Computed properties of Sc2W2BC2 (P1)

This crystal was derived from Sc2Mo2C3 (C2/m; itself a constructed crystal) by replacing 33.3% of the C by B in an ordered pattern, then replacing Mo by W.

How was it computed?
Our DFT code relaxed the cell in r2SCAN, with our DFT code's soft PAW datasets, plane waves to 500 eV, Gaussian smearing of 0.1 eV. A copy was also relaxed with the hybrid HSE06 (our DFT code) and PBEsol (our DFT code).

Computing times, on virtual CPUs of a shared AMD EPYC server
Method | k-points | One run
r2SCAN (our DFT code) | 7×6×7 | 2.7 min on 2 CPUs
PBEsol (our DFT code) | 7×6×7 | 3.1 min on 1 CPU
OFR2 (VASP) | 7×6×7 | not given
r2SCAN+SOC (our DFT code) | 7×6×7 | 2.8 min on 6 CPUs
HSE06 (our DFT code) | 7×6×7 | 2.3 min on 8 CPUs
HSE03 (our DFT code) | 7×6×7 | 2.3 min on 8 CPUs
One run is the wall time to compute the 14-atom cell from scratch, at fixed geometry with those k-points, plus any analysis of its bands, orbitals and charges, which differs between methods.

The formation energy's elemental references include diamond-cubic C. HSE06 tends to make a metal's bands too wide and its moments too large, so a GGA is often nearer to measurement. The density of states is a broadened average over interpolated bands, and can be 20% or more from the value at the Fermi level itself.

Where are the atoms?
The crystal is triclinic (P1). Its primitive cell in extended XYZ format, in Å:
14
Lattice="5.5256 1.6124 0.0132 -1.6548 3.2218 5.2643 -1.6597 -3.2111 5.2562" pbc="T T T"
B 5.512 1.609 0.019
B 1.559 0.008 3.92
C -1.652 0.014 5.257
C -0.14 0.004 9.148
C 0.672 1.617 6.616
C 2.344 1.614 1.379
Sc 2.299 3.212 6.096
Sc 2.332 0.026 6.164
Sc -0.128 -1.612 4.437
Sc -0.124 1.626 4.423
W 1.09 0.013 1.798
W -0.592 0.003 6.991
W 1.141 1.563 8.712
W 2.823 1.659 3.515

What does the calculation predict?
Method | Formation energy (eV/atom) | Volume per atom (Å³) | Density of states within 0.4 eV of E_F (states/eV per atom)
r2SCAN | −0.436 | 13.36 | 0.40
HSE06 | −0.386 | 13.25 | 0.32
PBEsol | −0.379 | 13.00 | 0.42

It has no band gap in r2SCAN, and the states at the Fermi level are mainly W d and Sc d. It has none in HSE06 or HSE03 either.

What is known of its stability?
At 0 K, the machine-learned potential SevenNet-0 finds no imaginary vibration at the zone centre.